Relaxed structures from a DFT study of the aqueous equilibrium [Co(H2O)6]³⁺ + C2H4O7P2⁴⁻ ⇌ [Co(C2H4O7P2)(H2O)3]⁻ + 3 H2O; ligand, in any protonation state: 1-hydroxyethane-1,1-diphosphonate

They can include metastable forms and fragments. Learned potentials proposed many of the starting structures.

A dissolved species (2 C, 1 Co, 12 H, 11 O and 2 P atoms, charge -1, singlet), relaxed in B3LYP-D4 in a continuum of water:
28
pbc="F F F"
Co -0.874 1.18 -0.513
O 0.896 0.701 -0.896
P 1.387 -0.797 -0.914
O 2.842 -0.841 -1.306
O 0.421 -1.615 -1.768
C 1.324 -1.428 0.841
C 0.958 -2.916 0.855
O 2.632 -1.251 1.42
P 0.119 -0.44 1.858
O -1.053 -0.086 0.857
O 0.811 0.856 2.287
O -0.427 -1.288 2.973
H 1.075 -3.314 1.873
H -0.081 -3.078 0.536
H 1.619 -3.482 0.18
O -2.719 1.767 -0.156
O -0.223 2.505 0.725
O -1.578 -0.098 -1.778
O -0.767 2.524 -1.948
H -1.43 2.362 -2.642
H 0.444 3.068 0.296
H -2.73 2.664 0.223
H -0.837 -0.821 -1.862
H 3.257 -1.185 0.673
H 0.283 1.939 1.442
H 0.097 2.429 -2.389
H -2.353 -0.549 -1.403
H -3.094 1.194 0.537

A dissolved species (2 C, 1 Co, 12 H, 11 O and 2 P atoms, charge -1, singlet), relaxed in B3LYP-D4 in a continuum of water:
28
pbc="F F F"
Co 0.975 -0.733 -1.252
O -0.879 -0.76 -0.876
P -1.734 0.491 -0.471
O -1.326 1.701 -1.32
O -3.192 0.138 -0.462
C -1.163 0.972 1.251
C -2.151 0.578 2.344
O -0.98 2.401 1.278
P 0.491 0.23 1.564
O 1.345 0.403 0.3
O 1.136 1.146 2.71
O 0.424 -1.179 2.081
H -1.771 0.874 3.334
H -2.32 -0.507 2.347
H -3.114 1.081 2.172
O 0.837 0.856 -2.336
O 1.197 -2.327 -0.153
O 0.734 -1.789 -2.759
O 2.907 -0.757 -1.643
H 3.428 -0.989 -0.854
H 0.613 -3.027 -0.49
H 0.673 0.549 -3.245
H -0.223 -1.911 -2.848
H -0.026 1.321 -2.029
H 1.039 2.1 2.535
H 3.099 -1.452 -2.296
H -0.895 2.686 0.346
H 0.876 -2.097 0.771

A dissolved species (2 C, 1 Co, 10 H, 10 O and 2 P atoms, charge -1, singlet), relaxed in B3LYP-D4 in a continuum of water:
25
pbc="F F F"
Co 0.698 0.993 0.488
O -1.07 0.745 1.141
P -1.922 -0.209 0.247
O -3.073 0.439 -0.445
O -2.451 -1.413 1.148
C -0.589 -0.868 -0.84
C -1.087 -1.553 -2.101
O 0.169 0.305 -1.149
P 0.563 -1.904 0.197
O 1.235 -0.729 1.024
O 1.568 -2.625 -0.663
O -0.264 -2.791 1.128
H -0.237 -1.861 -2.727
H -1.728 -0.874 -2.683
H -1.673 -2.45 -1.845
O 0.235 2.802 -0.146
O 1.209 1.78 2.247
O 2.536 1.288 -0.129
H -1.679 -2.06 1.31
H -0.296 2.7 -0.956
H -0.349 3.258 0.485
H 0.585 1.487 2.935
H 2.082 1.472 2.546
H 2.963 0.414 -0.182
H 2.574 1.654 -1.03

A dissolved species (2 C, 1 Co, 12 H, 11 O and 2 P atoms, charge -1, singlet), relaxed in B3LYP-D4 in a continuum of water:
28
pbc="F F F"
Co -1.514 0.005 -0.149
O -0.2 -1.327 -0.052
P 1.143 -1.277 -0.886
O 0.831 -0.801 -2.307
O 1.833 -2.609 -0.781
C 2.163 0.039 -0.054
C 3.016 -0.555 1.072
O 3.024 0.622 -1.052
P 1.068 1.393 0.613
O -0.256 1.391 -0.244
O 0.717 1.066 2.064
O 1.815 2.679 0.37
H 3.546 0.242 1.616
H 2.401 -1.114 1.791
H 3.761 -1.241 0.644
O -2.886 -1.405 -0.171
O -2.953 1.348 -0.142
O -1.545 0.024 1.782
O -1.519 -0.006 -2.077
H 3.091 1.571 -0.839
H -3.491 -1.36 0.59
H -2.435 -2.266 -0.095
H -2.544 2.231 -0.187
H -3.524 1.286 -0.928
H -0.634 0.445 2.053
H -2.234 0.63 2.103
H -0.552 -0.321 -2.323
H -2.123 -0.69 -2.411

A dissolved species (2 C, 1 Co, 12 H, 11 O and 2 P atoms, charge -1, singlet), relaxed in B3LYP-D4 in a continuum of water:
28
pbc="F F F"
Co -0.032 1.398 0.417
O 1.547 -3.305 -0.159
P 0.65 -2.391 0.829
O 1.573 -1.509 1.659
O -0.253 -3.31 1.598
C -0.305 -1.295 -0.328
C -1.405 -2.093 -1.032
O -0.895 -0.246 0.432
P 0.831 -0.472 -1.551
O 1.35 0.719 -0.654
O 1.963 -1.383 -1.967
O -0.024 0.105 -2.675
H -2.1 -2.515 -0.29
H -1.97 -1.438 -1.71
H -0.981 -2.922 -1.618
O -1.487 2.131 1.529
O 0.858 3.179 0.481
O 0.932 0.902 2.005
O -1.015 1.955 -1.171
H 0.306 3.874 0.081
H 1.754 1.415 2.085
H -2.194 1.465 1.6
H -0.742 1.303 -1.907
H -1.186 2.28 2.443
H -1.97 1.824 -1.044
H 1.909 -2.736 -0.894
H 1.668 3.155 -0.058
H 1.216 -0.09 1.898

A dissolved species (2 C, 1 Co, 12 H, 11 O and 2 P atoms, charge -1, singlet), relaxed in B3LYP-D4 in a continuum of water:
28
pbc="F F F"
Co 0.927 -0.736 -1.28
O -0.928 -0.777 -0.91
P -1.777 0.457 -0.447
O -1.355 1.706 -1.231
O -3.238 0.116 -0.465
C -1.215 0.845 1.301
C -2.206 0.389 2.366
O -1.037 2.271 1.407
P 0.442 0.093 1.582
O 1.294 0.326 0.326
O 1.082 0.961 2.768
O 0.38 -1.338 2.033
H -1.83 0.628 3.373
H -2.375 -0.695 2.306
H -3.168 0.901 2.219
O 0.811 0.91 -2.271
O 1.061 -2.411 -0.273
O 0.703 -1.671 -2.87
O 2.863 -0.815 -1.6
H 3.065 -0.876 -2.55
H 1.982 -2.723 -0.271
H 0.643 0.641 -3.191
H -0.24 -1.891 -2.916
H -0.052 1.364 -1.941
H 0.961 1.92 2.643
H 3.31 -0.011 -1.282
H -0.939 2.606 0.494
H 0.836 -2.193 0.682

A dissolved species (2 C, 1 Co, 10 H, 10 O and 2 P atoms, charge -1, singlet), relaxed in B3LYP-D4 in a continuum of water:
25
pbc="F F F"
Co 1.254 -0.36 0.047
O 0.867 1.504 0.009
P -0.609 1.81 -0.398
O -0.765 2.53 -1.695
O -1.295 2.657 0.767
C -1.302 0.105 -0.328
C -2.633 -0.062 -1.041
O -0.276 -0.672 -0.952
P -1.3 -0.463 1.446
O 0.267 -0.617 1.627
O -1.816 0.667 2.337
O -2.012 -1.782 1.594
H -2.949 -1.115 -1.012
H -2.55 0.253 -2.093
H -3.409 0.548 -0.554
O 2.361 -0.102 -1.566
O 2.889 -0.076 1.147
O 1.678 -2.272 -0.041
H -1.525 2.027 1.535
H 2.121 0.745 -1.981
H 2.191 -0.781 -2.243
H 3.425 0.671 0.83
H 2.633 0.157 2.057
H 0.87 -2.736 -0.328
H 1.885 -2.637 0.837

A dissolved species (2 C, 1 Co, 12 H, 11 O and 2 P atoms, charge -1, singlet), relaxed in B3LYP-D4 in a continuum of water:
28
pbc="F F F"
Co 0.106 1.39 0.334
O 1.529 -3.376 -0.144
P 0.72 -2.389 0.85
O 1.719 -1.505 1.583
O -0.166 -3.242 1.711
C -0.268 -1.321 -0.305
C -1.415 -2.124 -0.923
O -0.804 -0.225 0.427
P 0.831 -0.571 -1.604
O 1.424 0.626 -0.766
O 1.913 -1.529 -2.045
O -0.059 0 -2.704
H -2.086 -2.495 -0.134
H -1.993 -1.487 -1.607
H -1.034 -2.99 -1.488
O -1.253 2.132 1.55
O 1.028 3.161 0.269
O 1.194 0.944 1.855
O -0.909 1.938 -1.233
H 1.232 3.516 1.151
H 1.425 -0.066 1.783
H -1.993 1.505 1.632
H -0.688 1.248 -1.956
H -1.645 2.973 1.255
H -1.863 1.846 -1.066
H 1.874 -2.85 -0.917
H 0.5 3.845 -0.178
H 0.68 1.045 2.673

A dissolved species (2 C, 1 Co, 10 H, 10 O and 2 P atoms, charge -1, quintet), relaxed in B3LYP-D4 in a continuum of water:
25
pbc="F F F"
Co 0.606 0.772 -0.91
O -1.248 1.321 -0.134
P -1.972 0.195 0.598
O -3.237 -0.312 -0.017
O -2.269 0.596 2.112
C -0.687 -1.181 0.641
C -1.186 -2.521 1.149
O -0.044 -1.189 -0.518
P 0.81 -0.457 1.91
O 1.415 0.602 0.983
O 1.666 -1.659 2.167
O 0.061 0.116 3.099
H -1.986 -2.89 0.487
H -0.369 -3.255 1.152
H -1.593 -2.433 2.167
O -0.222 0.917 -2.877
O 2.419 0.076 -1.802
O 1.317 2.78 -1.181
H -1.416 0.549 2.654
H -0.983 0.333 -3.028
H 0.392 0.737 -3.608
H 2.962 0.76 -2.227
H 3.007 -0.36 -1.165
H 0.612 3.448 -1.16
H 1.945 3.055 -0.493

A dissolved species (2 C, 1 Co, 12 H, 11 O and 2 P atoms, charge -1, quintet), relaxed in B3LYP-D4 in a continuum of water:
28
pbc="F F F"
Co -1.519 0.004 0.335
O 0.193 1.211 0.62
P 1.532 0.526 0.822
O 1.564 -0.59 1.831
O 2.594 1.627 1.342
C 2.27 -0.024 -0.808
C 3.186 -1.243 -0.658
O 2.744 0.978 -1.502
P 0.621 -0.662 -1.955
O -0.332 -1.204 -0.886
O 0.111 0.599 -2.623
O 1.225 -1.702 -2.851
H 3.646 -1.479 -1.627
H 2.647 -2.126 -0.29
H 3.987 -1.004 0.062
O -1.007 -1.203 2.017
O -2.689 1.239 1.644
O -3.258 -1.204 0.028
O -2.101 1.166 -1.369
H 2.673 2.403 0.76
H -0.023 -1.072 2.12
H -1.411 -0.921 2.851
H -2.159 1.866 2.162
H -3.369 1.778 1.207
H -3.952 -1.109 0.7
H -3.7 -1.046 -0.822
H -2.19 2.109 -1.162
H -1.283 1.082 -1.948

A dissolved species (2 C, 1 Co, 12 H, 11 O and 2 P atoms, charge -1, quintet), relaxed in B3LYP-D4 in a continuum of water:
28
pbc="F F F"
Co 0.803 -0.84 -1.445
O -1.072 -0.88 -0.88
P -1.96 0.332 -0.443
O -1.687 1.543 -1.341
O -3.398 -0.077 -0.302
C -1.264 0.876 1.219
C -2.182 0.53 2.389
O -1.077 2.305 1.174
P 0.412 0.157 1.483
O 1.214 0.295 0.181
O 1.085 1.126 2.573
O 0.391 -1.228 2.059
H -2.349 -0.554 2.449
H -3.154 1.026 2.255
H -1.742 0.869 3.339
O 0.55 0.978 -2.491
O 1.161 -2.536 -0.15
O 0.795 -1.881 -2.932
O 2.96 -0.597 -1.678
H 3.271 -0.176 -0.858
H 0.559 -3.263 -0.378
H -0.32 1.336 -2.111
H 1.589 -1.901 -3.492
H 1.236 1.615 -2.236
H 0.986 2.071 2.354
H 3.43 -1.446 -1.723
H -1.12 2.554 0.228
H 0.883 -2.234 0.758

A dissolved species (2 C, 1 Co, 10 H, 10 O and 2 P atoms, charge -1, quintet), relaxed in B3LYP-D4 in a continuum of water:
25
pbc="F F F"
Co -1.039 0.707 0.272
O -1.207 -1.229 -0.479
P 0.09 -1.789 -1.055
O 0.12 -2.051 -2.527
O 0.528 -3.117 -0.292
C 1.357 -0.465 -0.617
C 2.728 -0.643 -1.243
O 0.788 0.724 -0.768
P 1.511 -0.557 1.465
O 0.159 0.064 1.83
O 1.618 -2.039 1.774
O 2.714 0.284 1.767
H 3.4 0.166 -0.922
H 2.639 -0.609 -2.34
H 3.17 -1.609 -0.961
O -2.148 1.472 -1.388
O -0.812 2.735 0.908
O -2.829 0.53 1.431
H -0.113 2.839 1.574
H -3.026 1.283 2.011
H -3.021 1.844 -1.183
H -3.638 0.384 0.915
H -1.599 3.153 1.292
H -2.305 0.808 -2.078
H 0.915 -2.883 0.614

A dissolved species (2 C, 1 Co, 10 H, 10 O and 2 P atoms, charge -1, quintet), relaxed in B3LYP-D4 in a continuum of water:
25
pbc="F F F"
Co -1.028 0.728 0.257
O -1.24 -1.181 -0.552
P 0.052 -1.767 -1.112
O 0.111 -1.99 -2.589
O 0.426 -3.131 -0.377
C 1.35 -0.5 -0.605
C 2.732 -0.708 -1.197
O 0.825 0.71 -0.737
P 1.444 -0.654 1.479
O 0.106 0.005 1.826
O 1.492 -2.146 1.75
O 2.667 0.135 1.835
H 3.135 -1.695 -0.928
H 3.42 0.069 -0.837
H 2.675 -0.644 -2.295
O -2.106 1.55 -1.396
O -0.728 2.743 0.906
O -2.841 0.6 1.387
H -0.024 2.826 1.569
H -3.649 0.815 0.894
H -2.978 1.928 -1.195
H -2.871 1.155 2.184
H -1.501 3.186 1.292
H -2.262 0.902 -2.102
H 0.793 -2.936 0.546

A dissolved species (2 C, 1 Co, 12 H, 11 O and 2 P atoms, charge -1, quintet), relaxed in B3LYP-D4 in a continuum of water:
28
pbc="F F F"
Co -1.263 -0.295 0.663
O 1.463 2.785 -1.168
P 1.028 1.452 -1.993
O 2.007 1.322 -3.11
O -0.445 1.532 -2.293
C 1.381 0.132 -0.682
C 2.877 -0.047 -0.46
O 0.677 0.328 0.427
P 0.558 -1.595 -1.402
O -0.92 -1.302 -1.119
O 1.138 -2.612 -0.436
O 0.941 -1.719 -2.846
H 3.043 -0.748 0.37
H 3.338 0.918 -0.197
H 3.376 -0.431 -1.361
O -1.467 0.76 2.51
O -0.477 -2.078 1.649
O -3.185 -1.158 0.963
O -2.156 1.317 -0.342
H 0.82 3.042 -0.485
H -1.368 0.215 3.308
H -0.84 1.494 2.621
H 0.204 -2.406 0.997
H 0.012 -1.879 2.463
H -3.168 -2.036 1.376
H -3.81 -0.633 1.49
H -2.227 2.139 0.167
H -1.536 1.505 -1.111

A dissolved species (2 C, 1 Co, 12 H, 11 O and 2 P atoms, charge -1, quintet), relaxed in B3LYP-D4 in a continuum of water:
28
pbc="F F F"
Co 0.728 -0.896 -1.395
O -1.155 -0.777 -0.857
P -1.928 0.506 -0.405
O -1.508 1.715 -1.248
O -3.405 0.244 -0.317
C -1.229 0.919 1.292
C -2.194 0.595 2.429
O -0.929 2.328 1.316
P 0.378 0.052 1.543
O 1.201 0.17 0.25
O 1.12 0.92 2.671
O 0.232 -1.347 2.064
H -1.745 0.848 3.402
H -2.451 -0.473 2.433
H -3.119 1.176 2.306
O 0.708 1.007 -2.365
O 0.822 -2.667 -0.183
O 0.652 -1.812 -2.958
O 2.912 -0.962 -1.515
H 3.264 -0.589 -2.34
H 1.726 -3.019 -0.151
H 0.575 0.889 -3.319
H 1.469 -1.994 -3.451
H -0.154 1.409 -2.014
H 1.081 1.878 2.497
H 3.235 -0.376 -0.81
H -0.905 2.616 0.381
H 0.618 -2.36 0.743

A dissolved species (2 C, 1 Co, 8 H, 9 O and 2 P atoms, charge -1, quintet), relaxed in B3LYP-D4 in a continuum of water:
22
pbc="F F F"
Co 0.065 -0.997 1.258
O -0.256 0.971 1.493
P -0.546 1.749 0.203
O -1.864 2.445 0.131
O 0.613 2.801 -0.085
C -0.43 0.416 -1.121
C -0.908 0.828 -2.5
O -0.927 -0.705 -0.623
P 1.599 -0.101 -1.212
O 1.698 -0.894 0.103
O 2.332 1.224 -1.178
O 1.708 -0.917 -2.46
H -0.795 -0.006 -3.207
H -1.973 1.105 -2.452
H -0.343 1.694 -2.874
O -1.241 -2.557 1.502
O 1.053 -1.509 3.026
H 1.429 2.331 -0.455
H -2.056 -2.556 0.973
H -1.492 -2.83 2.399
H 1.822 -0.957 3.246
H 0.513 -1.536 3.833

A dissolved species (2 C, 1 Co, 8 H, 9 O and 2 P atoms, charge -1, quintet), relaxed in B3LYP-D4 in a continuum of water:
22
pbc="F F F"
Co 0.073 -1 1.258
O -0.254 0.967 1.493
P -0.554 1.743 0.204
O -1.876 2.431 0.136
O 0.598 2.801 -0.09
C -0.437 0.41 -1.12
C -0.92 0.819 -2.498
O -0.928 -0.713 -0.62
P 1.595 -0.098 -1.218
O 1.7 -0.895 0.096
O 2.323 1.229 -1.182
O 1.704 -0.912 -2.467
H -0.806 -0.016 -3.204
H -1.987 1.091 -2.447
H -0.359 1.686 -2.874
O -1.255 -2.537 1.525
O 1.083 -1.519 3.012
H 1.416 2.335 -0.461
H -2.076 -2.525 1.005
H -1.5 -2.802 2.427
H 1.894 -1.014 3.189
H 0.569 -1.482 3.836

A dissolved species with 12 outer waters (2 C, 1 Co, 34 H, 22 O and 2 P atoms, charge -1, quintet), relaxed in B3LYP-D4 in a continuum of water:
61
pbc="F F F"
Co 0.012 0.494 -0.798
O -1.558 1.084 0.509
P -2.132 -0.065 1.327
O -3.514 -0.512 0.951
O -2.093 0.234 2.882
C -0.923 -1.473 1.01
C -1.351 -2.826 1.543
O -0.592 -1.429 -0.277
P 0.806 -0.853 1.898
O 1.213 0.268 0.93
O 1.699 -2.064 1.817
O 0.4 -0.387 3.273
H -2.289 -3.131 1.054
H -0.581 -3.578 1.322
H -1.517 -2.79 2.629
O -1.375 0.783 -2.405
O 1.466 -0.38 -2.065
O 0.785 2.458 -1.114
H -1.153 0.133 3.232
H -2.239 0.338 -2.175
H -1.053 0.294 -3.197
H 2.19 0.278 -2.237
H 1.896 -1.151 -1.599
H 0.087 3.037 -1.509
H 1.023 2.837 -0.232
O 3.269 1.64 -2.173
H 3.622 1.369 -1.288
H 2.485 2.179 -1.938
O -3.591 -0.65 -1.844
H -3.103 -1.477 -2.06
H -3.648 -0.642 -0.861
O 2.543 -2.465 -0.756
H 2.282 -2.352 0.192
H 3.511 -2.43 -0.757
O -0.222 -1.027 -4.111
H 0.559 -0.884 -3.526
H 0.106 -1.007 -5.022
O -1.775 -2.731 -2.434
H -1.301 -2.472 -1.616
H -1.282 -2.258 -3.136
O 1.554 -4.032 3.726
H 2.121 -4.745 3.399
H 1.61 -3.331 3.033
O -1.327 3.508 1.775
H -1.489 2.665 1.287
H -1.564 4.208 1.148
O 1.359 2.949 1.525
H 0.453 3.259 1.757
H 1.298 1.966 1.517
O 4.068 3.203 1.816
H 4.4 3.925 1.262
H 3.086 3.281 1.775
O -4.983 -2.108 2.648
H -5.586 -2.608 2.078
H -4.461 -1.549 2.026
O 3.913 0.791 0.365
H 2.99 0.533 0.583
H 4.061 1.615 0.883
O -1.385 3.536 -2.328
H -1.533 2.583 -2.526
H -1.247 3.96 -3.188

A dissolved species with 12 outer waters (2 C, 1 Co, 34 H, 22 O and 2 P atoms, charge -1, quintet), relaxed in B3LYP-D4 in a continuum of water:
61
pbc="F F F"
Co 0.059 0.742 -0.536
O -1.847 0.911 0.376
P -2.375 -0.401 0.94
O -3.518 -1.024 0.195
O -2.766 -0.281 2.47
C -0.877 -1.543 0.845
C -1.153 -2.996 1.178
O -0.296 -1.31 -0.331
P 0.452 -0.725 2.145
O 0.89 0.499 1.339
O 1.523 -1.778 2.273
O -0.333 -0.388 3.396
H -1.895 -3.401 0.472
H -0.228 -3.583 1.089
H -1.547 -3.101 2.198
O -0.883 0.936 -2.43
O 1.927 0.289 -1.431
O 0.449 2.831 -0.578
H -1.935 -0.229 3.034
H -1.692 0.358 -2.466
H -0.29 0.564 -3.115
H 2.424 1.102 -1.675
H 2.493 -0.291 -0.852
H 1.199 2.986 -1.196
H 0.751 3.175 0.305
O 1.354 3.702 1.849
H 0.78 3.264 2.523
H 2.156 3.137 1.812
O -0.694 -2.525 -2.76
H -0.469 -2.286 -1.832
H -0.635 -3.491 -2.808
O -2.349 3.195 1.771
H -1.974 3.936 1.273
H -2.188 2.402 1.205
O 1.592 1.966 -4.845
H 0.773 2.433 -5.074
H 1.31 1.045 -4.654
O 1.066 -0.625 -3.884
H 0.463 -1.373 -3.681
H 1.507 -0.439 -3.024
O -2.946 -0.84 -2.538
H -2.313 -1.573 -2.69
H -3.221 -0.942 -1.599
O -0.426 2.501 3.653
H -1.175 2.742 3.059
H -0.37 1.525 3.598
O 1.268 -3.815 4.092
H 1.979 -4.438 3.879
H 1.368 -3.089 3.431
O 3.263 -1.457 0.136
H 4.083 -1.092 0.502
H 2.681 -1.604 0.921
O 2.538 2.746 -2.396
H 3.331 3.296 -2.476
H 2.234 2.554 -3.32
O 3.318 1.709 1.517
H 3.679 1.773 0.62
H 2.499 1.166 1.418
O -5.01 -3.073 1.272
H -4.477 -2.344 0.877
H -5.528 -3.424 0.533
